Relaxed structures from a DFT study of the gas-phase protolysis Al(CH3)3 + H2O2 → Al(CH3)2(OOH) + CH4

They can include metastable forms and fragments. Learned potentials proposed many of the starting structures.

The reactants' complex (1 Al, 3 C, 11 H and 2 O atoms, singlet), relaxed in ωB97X-D3(BJ):
17
pbc="F F F"
Al -0.339 0.009 -0.082
C 0.75 1.674 -0.081
H 1.471 1.806 -0.91
H 0.023 2.496 -0.219
H 1.269 1.903 0.867
C -0.902 -0.679 -1.826
H -1.348 -1.686 -1.76
H -0.061 -0.738 -2.538
H -1.661 -0.023 -2.29
C -1.418 -0.327 1.531
H -0.917 -0.034 2.471
H -2.355 0.258 1.49
H -1.723 -1.384 1.63
O 1.195 -1.279 0.441
H 1.279 -1.329 1.408
O 2.47 -0.807 0.016
H 2.268 0.139 -0.148
